Relaxed crystal structures

Mg2PdO4 (Imma), relaxed in r2SCAN+rVV10:
{"group": "Imma", "cell": {"a": 5.911, "b": 6.031, "c": 8.493}, "sites": [["Mg", "4c", 0.25, 0.25, 0.25], ["Mg", "4e", 0, 0.25, 0.6421], ["Pd", "4a", 0, 0, 0], ["O", "8h", 0, 0.0193, 0.2358], ["O", "8i", 0.2269, 0.25, 0.003]]}

Cs2WO4 (Pnma), relaxed in r2SCAN+rVV10:
{"group": "Pnma", "cell": {"a": 8.472, "b": 6.462, "c": 11.537}, "sites": [["Cs", "4c", 0.6678, 0.25, 0.4122], ["Cs", "4c", 0.9874, 0.25, 0.7064], ["W", "4c", 0.2258, 0.25, 0.4222], ["O", "4c", 0.016, 0.25, 0.4165], ["O", "4c", 0.2923, 0.25, 0.5689], ["O", "8d", 0.3008, 0.0246, 0.3525]]}

Tl2WO4 (P-3m1), relaxed in r2SCAN+rVV10:
{"group": "P-3m1", "cell": {"a": 6.126, "c": 8.275}, "sites": [["Tl", "1a", 0, 0, 0], ["Tl", "1b", 0, 0, 0.5], ["Tl", "2d", "1/3", "2/3", 0.1739], ["W", "2d", "1/3", "2/3", 0.6803], ["O", "2d", "1/3", "2/3", 0.4642], ["O", "6i", 0.1765, 0.8235, 0.756]]}

Tl2WO4 (C2), relaxed in r2SCAN+rVV10:
{"group": "C2", "cell": {"a": 10.373, "b": 6.396, "c": 7.931, "beta": 91.89}, "sites": [["Tl", "2a", 0, 0, 0], ["Tl", "2b", 0, 0.0537, 0.5], ["Tl", "4c", 0.1653, 0.515, 0.8256], ["W", "4c", 0.1646, 0.5263, 0.3104], ["O", "4c", 0.0468, 0.7289, 0.3072], ["O", "4c", 0.0912, 0.3147, 0.197], ["O", "4c", 0.1955, 0.108, 0.7974], ["O", "4c", 0.208, 0.4408, 0.5185]]}

In2WO4 (C2), relaxed in r2SCAN+rVV10:
{"group": "C2", "cell": {"a": 9.934, "b": 6.591, "c": 7.969, "beta": 90.98}, "sites": [["In", "2a", 0, 0.023, 0], ["In", "2b", 0, 0, 0.5], ["In", "4c", 0.1829, 0.4692, 0.7981], ["W", "4c", 0.1496, 0.5068, 0.3051], ["O", "4c", 0.0359, 0.7111, 0.3295], ["O", "4c", 0.0533, 0.3296, 0.1815], ["O", "4c", 0.2061, 0.1029, 0.7999], ["O", "4c", 0.198, 0.4025, 0.5041]]}

Tl2WO4 (C2221), relaxed in r2SCAN+rVV10:
{"group": "C222_1", "cell": {"a": 6.5, "b": 10.166, "c": 15.996}, "sites": [["Tl", "4a", 0.0875, 0, 0], ["Tl", "4b", 0, 0.0007, 0.25], ["Tl", "8c", 0.053, 0.3246, 0.8547], ["W", "8c", 0.0581, 0.3401, 0.1034], ["O", "8c", 0.0424, 0.2945, 0.4967], ["O", "8c", 0.1381, 0.4255, 0.3423], ["O", "8c", 0.1391, 0.1967, 0.1587], ["O", "8c", 0.2325, 0.0467, 0.5957]]}

Tl2WO4 (P212121), relaxed in r2SCAN+rVV10:
{"group": "P2_12_12_1", "cell": {"a": 7.774, "b": 6.287, "c": 10.894}, "sites": [["Tl", "4a", 0.6769, 0.2394, 0.665], ["Tl", "4a", 1.009, 0.2728, 0.9901], ["W", "4a", 0.1907, 0.2425, 0.6709], ["O", "4a", -0.0108, 0.1459, 0.7257], ["O", "4a", 0.3216, 0.3349, 0.7954], ["O", "4a", 0.2972, 1.0277, 0.5977], ["O", "4a", 0.1664, 0.4412, 0.5551]]}

Cs2UO4 (Pnma), relaxed in r2SCAN+rVV10:
{"group": "Pnma", "cell": {"a": 7.291, "b": 6.884, "c": 12.101}, "sites": [["Cs", "4c", 0.5157, 0.25, 0.3875], ["Cs", "4c", 1.0924, 0.25, 0.7925], ["U", "4c", 0.0338, 0.25, 0.4787], ["O", "4c", -0.1137, 0.25, 0.3474], ["O", "4c", 0.2367, 0.25, 0.5806], ["O", "8d", 0.1335, -0.0384, 0.4286]]}

Ba2ZrO4 (Pnma), relaxed in r2SCAN+rVV10:
{"group": "Pnma", "cell": {"a": 7.781, "b": 6.263, "c": 10.992}, "sites": [["Ba", "4c", 0.6464, 0.25, 0.4451], ["Ba", "4c", 0.9964, 0.25, 0.7069], ["Zr", "4c", 0.2094, 0.25, 0.4225], ["O", "4c", 0.9595, 0.25, 0.4369], ["O", "4c", 0.3153, 0.25, 0.5845], ["O", "8d", 0.3059, 0.9913, 0.3489]]}

Cs2UO4 (Cmmm), relaxed in r2SCAN+rVV10:
{"group": "Cmmm", "cell": {"a": 4.408, "b": 15.401, "c": 4.357}, "sites": [["Cs", "4j", 0, 0.3518, 0.5], ["U", "2a", 0, 0, 0], ["O", "2b", 0.5, 0, 0], ["O", "2d", 0, 0, 0.5], ["O", "4i", 0, 0.1246, 0]]}
